Relaxed structures: R-3c ZnCO3(10-14) on P42/m La2Pd2O5(111)

2 cells of ZnCO3(10-14) on 1 of La2Pd2O5(111), with [3-2-1-1] along [01-1]; the film is strained by +1.6% and +0.5% in the plane and −0.5% along its normal. The learned potential PET-MAD placed the film on the substrate, for up to three pairs of terminations. DFT then relaxed up to 6 Å on each side of the interface, with the rest of the substrate held and the rest of the film rigid, and the same atoms of each slab alone.

The interface (28 C, 28 La, 154 O, 28 Pd and 28 Zn atoms), relaxed in r2SCAN+rVV10:
266
Lattice="8.7221 0 0 -3.6094 7.9402 0 0 0 57.6" pbc="T T F"
O 2.802 5.791 6.995
Pd 4.208 4.443 7.243
O 5.643 3.039 7.389
O 8.484 0.263 7.646
Pd 0.96 5.567 7.645
La -0.772 2.573 7.963
O -0.981 5.249 8.08
La -1.779 7.686 8.219
O 1.832 2.181 8.402
O 0.895 7.363 8.742
La 4.401 1.968 9.025
La 3.405 7.009 8.982
O 3.735 4.332 9.21
O 6.673 1.37 9.475
Pd 1.823 3.843 9.596
O 5.803 6.361 9.884
Pd -1.403 4.967 10.033
O -0.077 3.438 10.201
O 2.731 0.411 10.537
Pd 0.525 6.916 10.71
O 1.975 5.474 10.846
Pd -2.762 7.912 11.18
O 4.819 2.516 11.283
La 4.443 4.841 11.607
O 4.051 7.467 11.645
La 7.063 1.944 11.697
O -1.814 4.572 11.996
O 0.91 1.63 12.366
La 0.759 4.247 12.643
La 3.365 1.37 12.741
O 0.151 6.668 12.724
O 3.008 3.679 13.078
Pd -1.77 6.217 13.207
O 5.81 0.726 13.486
Pd 3.687 7.253 13.634
O 5.052 5.764 13.844
O -0.84 2.756 14.118
Pd 0.525 1.267 14.328
O -1.598 7.794 14.476
Pd 5.982 2.303 14.755
O 1.204 4.841 14.884
O 4.061 1.853 15.238
La 0.847 7.15 15.221
La 3.453 4.273 15.319
O 3.302 6.891 15.596
O 6.023 3.954 15.979
O 0.151 1.052 16.337
La -2.851 6.571 16.256
La -0.245 3.694 16.354
O -0.601 6.003 16.691
Pd 6.952 0.601 16.82
O 2.201 3.05 17.099
Pd 3.687 1.637 17.247
O 5.052 0.148 17.457
O 4.273 5.08 17.73
Pd 5.638 3.591 17.941
O 7.124 2.178 18.088
Pd 2.372 4.628 18.368
O -2.406 7.165 18.497
La 0.847 1.534 18.834
O 0.451 4.177 18.851
La -0.156 6.597 18.932
O 3.302 1.274 19.209
O 2.413 6.278 19.592
La 5.871 0.955 19.869
O 5.264 3.376 19.95
La 4.868 6.018 19.967
O 8.121 0.387 20.303
Pd 3.343 2.925 20.433
O -1.408 5.374 20.712
Pd 0.077 3.961 20.86
O 1.442 2.472 21.07
O 0.664 7.404 21.343
Pd 2.029 5.915 21.553
O 3.514 4.502 21.701
Pd -1.237 6.952 21.98
O 6.316 1.549 22.11
La 5.96 3.858 22.447
La -0.156 0.981 22.544
O 5.564 6.501 22.464
O -0.307 3.599 22.821
O 2.413 0.662 23.205
La 2.262 3.279 23.482
La 4.868 0.402 23.579
O 1.655 5.7 23.563
O 4.512 2.711 23.916
Pd -0.266 5.249 24.046
O 3.704 7.698 24.325
Pd 5.19 6.285 24.473
O -2.167 4.796 24.683
O 0.664 1.788 24.956
Pd 2.029 0.299 25.166
O -0.095 6.826 25.314
Pd 7.485 1.335 25.593
O 2.707 3.873 25.723
O 5.564 0.885 26.076
La 2.351 6.182 26.06
La 4.957 3.305 26.157
O 4.804 5.933 26.43
O -1.17 2.967 26.82
La -1.361 5.628 27.094
O 1.663 0.091 27.172
La 1.285 2.697 27.201
O 0.879 5.066 27.534
Pd 4.873 7.576 27.655
O 3.694 2.06 27.959
Pd 5.172 0.676 28.083
O 2.955 7.162 28.291
O 5.825 4.07 28.544
Pd 7.17 2.559 28.775
O -0.033 1.161 28.978
Pd 3.901 3.713 29.144
O -0.994 6.262 29.364
O 1.981 3.32 29.556
La 1.335 5.673 29.717
La 2.312 0.54 29.92
O 4.784 0.331 30.061
O 3.919 5.385 30.283
La 3.818 7.777 30.624
O 6.813 2.272 30.752
La 6.376 4.926 30.776
Pd 4.91 1.981 31.236
Pd 1.371 3.14 31.419
O 0.081 4.721 31.488
O -2.886 7.153 31.459
O 2.907 1.896 31.83
O 5.136 3.466 32.761
O 2.819 6.758 32.832
O -0.786 7.328 32.884
O 0.218 2.722 33.083
O 2.475 4.647 33.526
O -1.921 4.708 33.507
Zn 0.267 4.793 33.488
C 3.174 5.72 33.532
Zn -2.742 6.83 33.456
C 6.159 3.603 33.559
O -0.268 0.655 33.683
O 4.409 0.696 33.748
C 0.516 1.677 33.747
Zn 3.285 2.595 33.651
C 0.158 7.515 33.684
Zn 6.396 0.65 33.884
O 4.243 5.78 34.256
O 1.596 1.629 34.435
O 6.506 2.662 34.355
O 0.53 6.541 34.469
O 3.992 3.006 35.548
O -2.135 6.977 35.527
O 0.235 3.912 35.596
O 2.781 7.844 35.708
C 4.337 2.033 36.331
Zn 7.181 3.045 36.336
C 1.277 3.995 36.337
O 6.199 4.906 36.28
Zn 4.1 5.001 36.272
O 2.004 5.061 36.334
C -1.829 5.993 36.291
C 7.459 0.027 36.411
O 3.653 0.949 36.37
Zn 1.553 1.009 36.381
O 8.135 1.115 36.389
Zn 0.979 6.93 36.392
O 5.375 2.154 37.08
O 1.608 3.008 37.106
O -0.82 6.09 37.092
O 4.233 6.971 37.127
O 1.441 0.329 38.285
O -0.904 3.368 38.265
O 3.997 4.299 38.285
O 1.652 7.338 38.265
O 7.368 1.333 39.048
C -0.624 2.388 39.048
O 1.202 5.303 39.048
C 1.932 6.358 39.048
C 2.462 0.4 39.064
Zn 5.279 1.394 39.057
O 3.198 1.454 39.058
Zn 2.194 3.379 39.059
C 5.019 4.37 39.064
Zn -0.887 5.364 39.057
O 5.754 5.424 39.058
Zn 4.75 7.349 39.059
O 0.393 2.462 39.828
O 5.293 3.39 39.85
O 2.95 6.432 39.828
O -0.873 7.36 39.85
O 5.221 0.703 40.998
O 2.876 3.742 40.978
O -0.945 4.673 40.998
O -3.29 7.712 40.978
C 6.243 0.774 41.777
O 2.426 1.706 41.761
Zn 0.337 1.768 41.77
O 6.978 1.828 41.77
C 3.156 2.762 41.76
Zn 5.974 3.753 41.771
C 0.077 4.744 41.777
Zn 2.894 5.738 41.77
O 4.983 5.677 41.761
O 0.813 5.798 41.77
C -3.01 6.732 41.76
Zn -0.192 7.723 41.771
O 4.173 2.836 42.54
O -1.992 6.806 42.54
O 0.351 3.764 42.562
O 2.908 7.734 42.562
O 4.1 0.145 43.69
O 0.279 1.076 43.71
O 6.656 4.115 43.69
O 2.836 5.046 43.71
Zn 7.198 0.157 44.484
C 1.301 1.148 44.489
Zn 4.118 2.142 44.482
O 6.207 2.08 44.473
O 2.037 2.202 44.483
C 6.936 3.136 44.473
Zn 1.032 4.127 44.484
C 3.857 5.118 44.489
Zn -2.048 6.112 44.482
O 0.041 6.051 44.473
O 4.593 6.172 44.483
C 0.771 7.106 44.473
O 1.575 0.167 45.275
O -0.768 3.21 45.253
O 4.132 4.138 45.275
O 1.788 7.18 45.253
O 7.776 0.519 46.425
O 4.012 1.418 46.428
O 1.61 4.489 46.425
O -2.154 5.388 46.428
Zn 2.258 0.534 47.223
C 5.052 1.505 47.175
O 1.272 2.423 47.205
Zn -0.857 2.477 47.221
O 5.743 2.585 47.218
C 1.966 3.501 47.168
Zn 4.814 4.504 47.223
C -1.114 5.475 47.175
Zn 1.699 6.448 47.221
O 3.828 6.394 47.205
O -0.423 6.556 47.218
C 4.523 7.471 47.168
O 5.396 0.493 47.892
O 3.028 3.607 47.886
O -0.77 4.464 47.892
O -3.138 7.577 47.886
O 2.863 0.921 49.207
O 7.767 1.762 49.209
O 5.419 4.891 49.207
O 1.602 5.732 49.209
Zn 6.03 0.822 49.798
Zn 2.998 2.891 49.792
Zn -0.136 4.792 49.798
Zn 5.554 6.861 49.792
C 0.125 1.782 49.965
O 5.133 2.816 50.017
O 0.818 2.88 50.018
C 5.847 3.901 49.965
C 2.681 5.752 49.965
O -1.032 6.786 50.017
O 3.375 6.851 50.018
C -0.319 7.871 49.965
O 4.364 0.045 50.617
O 0.466 0.756 50.615
O -1.802 4.015 50.617
O 3.022 4.726 50.615

The strained slab of R-3c ZnCO3(10-14) alone (28 C, 84 O and 28 Zn atoms), relaxed in r2SCAN+rVV10:
140
Lattice="8.7221 0 0 -3.6094 7.9402 0 0 0 30.72" pbc="T T F"
O 0.261 2.713 6.523
O 5.084 3.426 6.523
O 2.817 6.682 6.521
O -1.084 7.4 6.522
O -0.091 0.584 7.121
O 4.318 0.657 7.122
O -1.845 4.626 7.122
O 2.468 4.553 7.121
C 0.599 1.687 7.17
C 6.16 3.542 7.169
C 3.154 5.657 7.17
C -0.008 7.513 7.169
Zn 6.465 0.573 7.349
Zn 3.429 2.635 7.347
Zn 0.301 4.547 7.346
Zn -2.738 6.604 7.344
O 1.676 1.714 7.929
O 6.576 2.551 7.933
O 4.231 5.682 7.929
O 0.409 6.524 7.934
O 4.043 2.988 9.245
O 0.243 3.837 9.244
O -2.123 6.955 9.242
O 2.798 7.806 9.247
O 3.696 0.889 9.923
Zn 1.571 1.006 9.911
O 8.165 1.056 9.928
Zn 7.177 2.944 9.909
O 6.25 4.859 9.92
O 2.002 5.024 9.93
Zn 4.128 4.977 9.912
Zn 1.01 6.913 9.91
C 4.38 1.974 9.963
C 1.302 3.95 9.964
C -1.784 5.942 9.96
C 3.862 7.918 9.961
O 5.422 2.067 10.707
O 1.66 2.966 10.709
O -0.745 6.035 10.707
O 4.211 6.934 10.712
O 1.469 0.28 11.879
O -0.876 3.319 11.859
O 4.025 4.25 11.879
O 1.68 7.289 11.859
O 7.396 1.284 12.642
C -0.596 2.339 12.641
O 1.23 5.254 12.642
C 1.96 6.309 12.641
C 2.49 0.351 12.658
Zn 5.307 1.345 12.65
O 3.226 1.405 12.651
Zn 2.222 3.33 12.652
C 5.047 4.321 12.658
Zn -0.859 5.315 12.65
O 5.782 5.375 12.651
Zn 4.778 7.3 12.652
O 0.421 2.413 13.421
O 5.321 3.341 13.443
O 2.978 6.383 13.421
O -0.845 7.311 13.443
O 5.249 0.654 14.591
O 2.904 3.693 14.571
O -0.917 4.624 14.591
O -3.262 7.663 14.571
C 6.271 0.725 15.37
Zn 0.365 1.719 15.363
O 2.454 1.657 15.354
O 7.006 1.779 15.364
C 3.184 2.713 15.354
Zn 6.002 3.704 15.365
C 0.105 4.695 15.37
O 5.011 5.628 15.354
O 0.841 5.749 15.364
Zn 2.922 5.689 15.363
C -2.982 6.683 15.354
Zn -0.164 7.674 15.365
O 4.201 2.787 16.133
O -1.964 6.757 16.133
O 0.379 3.715 16.156
O 2.936 7.685 16.156
O 4.128 0.096 17.284
O 0.307 1.027 17.304
O 6.684 4.066 17.284
O 2.864 4.997 17.304
Zn 7.226 0.108 18.077
C 1.329 1.099 18.083
O 6.235 2.031 18.067
Zn 4.146 2.093 18.076
O 2.064 2.153 18.076
C 6.964 3.087 18.066
Zn 1.06 4.078 18.077
C 3.885 5.069 18.083
O 0.069 6.002 18.067
Zn -2.02 6.063 18.076
O 4.621 6.123 18.076
C 0.799 7.057 18.066
O -0.74 3.161 18.846
O 1.816 7.131 18.846
O 1.603 0.118 18.868
O 4.16 4.089 18.868
O 7.804 0.47 20.018
O 4.04 1.369 20.021
O 1.638 4.44 20.018
O -2.126 5.339 20.021
Zn 2.286 0.485 20.816
C 5.08 1.456 20.769
Zn -0.829 2.428 20.814
O 1.3 2.374 20.799
O 5.771 2.536 20.811
C 1.994 3.452 20.762
Zn 4.842 4.455 20.816
C -1.086 5.426 20.769
O 3.856 6.345 20.799
Zn 1.727 6.399 20.814
O -0.395 6.507 20.811
C 4.551 7.423 20.762
O 5.424 0.445 21.486
O 3.056 3.558 21.479
O -0.742 4.415 21.486
O -3.11 7.528 21.479
O 2.891 0.872 22.801
O 7.795 1.713 22.802
O 5.447 4.842 22.801
O 1.63 5.683 22.802
Zn 6.058 0.773 23.392
Zn 3.026 2.842 23.386
Zn -0.108 4.743 23.392
Zn 5.582 6.812 23.386
C 0.153 1.733 23.558
O 0.846 2.831 23.612
O 5.161 2.767 23.61
C 5.875 3.852 23.559
C 2.709 5.703 23.558
O -1.004 6.737 23.61
O 3.403 6.801 23.612
C -0.291 7.822 23.559
O 0.494 0.707 24.208
O -1.774 3.966 24.21
O 3.05 4.677 24.208
O 0.783 7.936 24.21

The interface (28 C, 28 La, 154 O, 28 Pd and 28 Zn atoms), relaxed in r2SCAN+rVV10:
266
Lattice="8.7221 0 0 -3.6094 7.9402 0 0 0 57.6" pbc="T T F"
O 1.036 7.301 6.826
La 4.372 1.736 7.15
O 3.627 4.172 7.191
La 3.271 6.925 7.214
O 6.591 1.229 7.394
Pd 1.717 3.953 7.716
O 5.731 6.333 7.888
Pd -1.478 5.031 8.114
O -0.136 3.598 8.327
O 2.754 0.499 8.534
Pd 0.49 6.939 8.72
O 2.005 5.585 8.89
Pd -2.757 7.9 9.101
O 4.846 2.428 9.258
La 7.134 1.928 9.558
La 4.449 4.757 9.554
O 4.048 7.443 9.609
O -1.865 4.557 10.066
O 0.906 1.617 10.359
La 0.736 4.249 10.649
O 0.102 6.663 10.728
La 3.347 1.352 10.766
O 3.002 3.665 11.071
Pd -1.807 6.212 11.231
O 5.835 0.732 11.481
Pd 3.677 7.252 11.626
O 5.028 5.764 11.852
O -0.84 2.756 12.111
Pd 0.525 1.267 12.321
O -1.598 7.794 12.469
Pd 5.982 2.303 12.748
O 1.204 4.841 12.878
O 4.061 1.853 13.231
La 0.847 7.15 13.215
La 3.453 4.273 13.312
O 3.302 6.891 13.589
O 6.023 3.954 13.973
La -2.851 6.571 14.25
O 0.151 1.052 14.331
La -0.245 3.694 14.347
O -0.601 6.003 14.684
Pd 6.952 0.601 14.813
O 2.201 3.05 15.093
Pd 3.687 1.637 15.241
O 5.052 0.148 15.451
O 4.273 5.08 15.724
Pd 5.638 3.591 15.934
O 7.124 2.178 16.082
Pd 2.372 4.628 16.361
O -2.406 7.165 16.491
La 0.847 1.534 16.827
O 0.451 4.177 16.844
La -0.156 6.597 16.925
O 3.302 1.274 17.202
O 2.413 6.278 17.585
La 5.871 0.955 17.862
O 5.264 3.376 17.943
La 4.868 6.018 17.96
O 8.121 0.387 18.297
Pd 3.343 2.925 18.426
O -1.408 5.374 18.706
Pd 0.077 3.961 18.854
O 1.442 2.472 19.064
O 0.664 7.404 19.337
Pd 2.029 5.915 19.547
O 3.514 4.502 19.695
Pd -1.237 6.952 19.974
O 6.316 1.549 20.103
La 5.96 3.858 20.44
La -0.156 0.981 20.538
O 5.564 6.501 20.457
O -0.307 3.599 20.815
O 2.413 0.662 21.198
La 2.262 3.279 21.475
La 4.868 0.402 21.573
O 1.655 5.7 21.556
O 4.512 2.711 21.91
Pd -0.266 5.249 22.039
O 3.704 7.698 22.318
Pd 5.19 6.285 22.466
O -2.167 4.796 22.676
O 0.664 1.788 22.95
Pd 2.029 0.299 23.16
O -0.095 6.826 23.308
Pd 7.485 1.335 23.587
O 2.707 3.873 23.716
O 5.564 0.885 24.07
La 2.351 6.182 24.053
La 4.957 3.305 24.151
O 4.805 5.923 24.428
O -1.196 2.986 24.811
La -1.347 5.603 25.088
O 1.655 0.084 25.169
La 1.259 2.726 25.186
O 0.902 5.035 25.523
Pd 4.846 7.573 25.652
O 3.704 2.082 25.931
Pd 5.19 0.669 26.079
O 2.948 7.119 26.294
O 5.779 4.101 26.572
Pd 7.149 2.601 26.757
O -0.106 1.194 26.924
Pd 3.878 3.643 27.225
O -0.884 6.197 27.318
La 2.36 0.582 27.592
O 1.957 3.229 27.724
La 1.357 5.648 27.78
O 4.799 0.308 28.049
O 3.94 5.258 28.493
O 6.801 2.371 28.742
La 6.372 5.06 28.759
La 3.725 7.852 28.831
O -2.683 7.337 29.078
Pd 4.878 1.978 29.28
O 0.092 4.519 29.633
Pd 1.61 3.074 29.741
O 2.953 1.563 29.805
O 2.25 6.259 30.191
O 5.169 3.542 30.508
Pd 3.644 4.848 30.465
O 7.962 0.664 30.897
La -1.209 2.862 31.023
Pd 0.478 5.946 31.023
La 1.5 0.233 31.138
O 1.076 2.682 31.7
O -1.445 5.774 31.697
O 3.405 4.175 32.736
O 1.082 7.12 32.843
O 7.017 3.285 33.346
Zn 1.677 3.252 33.44
O 0.718 0.172 33.466
C 4.359 4.277 33.593
Zn -1.507 5.303 33.6
O 2.654 1.196 33.669
O 0.691 5.091 33.72
O 5.032 5.375 33.691
C 1.372 6.176 33.675
O 6.717 1.147 33.809
Zn 4.671 1.226 33.931
C 1.883 0.194 33.978
C 7.414 2.251 33.976
Zn 4.099 7.227 33.996
O 4.627 3.284 34.388
O 2.365 6.333 34.5
O -0.25 2.285 34.666
O -1.3 7.141 34.662
O 2.2 3.55 35.651
O 4.56 0.502 35.787
O -1.617 4.513 35.776
O 4.718 7.574 35.884
C 2.535 2.591 36.44
C 5.604 0.628 36.541
O 1.862 1.489 36.469
O 6.288 1.714 36.527
Zn 5.336 3.61 36.453
C -0.571 4.587 36.505
Zn 2.245 5.518 36.462
O 4.376 5.466 36.512
O 0.173 5.647 36.499
Zn -0.25 1.645 36.569
C 5.061 6.553 36.577
Zn -0.8 7.507 36.587
O 3.557 2.716 37.222
O -0.229 3.608 37.276
O -2.614 6.633 37.317
O 2.33 7.585 37.288
O -0.356 0.872 38.438
O 2.2 4.842 38.438
O 5.937 3.965 38.458
O -0.228 7.935 38.458
Zn 6.556 0.029 39.23
C 0.652 1.022 39.221
O 5.64 1.899 39.231
Zn 3.472 2.017 39.232
O 1.31 2.123 39.221
C 6.295 3.005 39.237
Zn 0.39 4 39.23
C 3.208 4.992 39.221
O -0.526 5.869 39.231
Zn -2.694 5.987 39.232
O 3.867 6.093 39.221
C 0.129 6.975 39.237
O 1.006 0.066 40.001
O -1.421 3.161 40.023
O 3.562 4.036 40.001
O 1.135 7.131 40.023
O 7.161 0.369 41.171
O 3.424 1.246 41.151
O 0.996 4.339 41.171
O 5.98 5.216 41.151
Zn 1.614 0.403 41.943
C 4.432 1.396 41.933
O 0.698 2.273 41.943
Zn 7.252 2.391 41.944
O 5.091 2.497 41.934
C 1.353 3.379 41.95
Zn 4.17 4.373 41.943
C -1.734 5.366 41.933
O 3.255 6.243 41.943
Zn 1.087 6.361 41.944
O -1.075 6.467 41.934
C 3.91 7.349 41.95
O 4.786 0.44 42.713
O 2.359 3.535 42.735
O -1.38 4.41 42.713
O 4.916 7.505 42.735
O 2.219 0.743 43.884
O 7.204 1.62 43.863
O 4.776 4.713 43.884
O 1.039 5.59 43.863
C -0.51 1.77 44.646
O 0.149 2.871 44.646
C 2.046 5.74 44.646
O 2.705 6.841 44.646
Zn 5.394 0.777 44.655
O 4.479 2.647 44.656
Zn 2.311 2.765 44.657
C 5.134 3.753 44.662
Zn -0.772 4.747 44.655
O -1.687 6.617 44.656
Zn 4.867 6.735 44.657
C -1.032 7.723 44.662
O -0.156 0.813 45.426
O 6.14 3.909 45.448
O 2.4 4.784 45.426
O -0.026 7.879 45.448
O 6.01 1.173 46.601
O 2.22 2.089 46.597
O -0.156 5.144 46.601
O 4.776 6.059 46.597
C 6.361 0.191 47.348
C 3.266 2.173 47.341
C 0.195 4.161 47.348
C 5.823 6.143 47.341
Zn 0.474 1.197 47.394
O -0.503 3.084 47.391
Zn 6.088 3.136 47.396
O 3.96 3.252 47.378
Zn 3.03 5.168 47.394
Zn -0.077 7.106 47.396
O 2.054 7.054 47.391
O -2.206 7.222 47.378
O 7.424 0.296 48.065
O 3.609 1.163 48.059
O 1.258 4.266 48.065
O 6.165 5.133 48.059
O 1.085 1.582 49.382
O 5.986 2.425 49.38
O 3.641 5.552 49.382
O -0.18 6.395 49.38
Zn 4.249 1.487 49.965
Zn 1.221 3.553 49.971
Zn -1.917 5.457 49.965
Zn 3.778 7.523 49.971
C 1.513 0.591 50.138
C 7.065 2.445 50.138
C 4.07 4.561 50.138
C 0.899 6.415 50.138
O -0.965 3.544 50.19
O 3.357 3.476 50.191
O -2.809 7.446 50.191
O 1.592 7.514 50.19
O 2.588 0.705 50.788
O 7.405 1.421 50.79
O 5.145 4.675 50.788
O 1.239 5.391 50.79
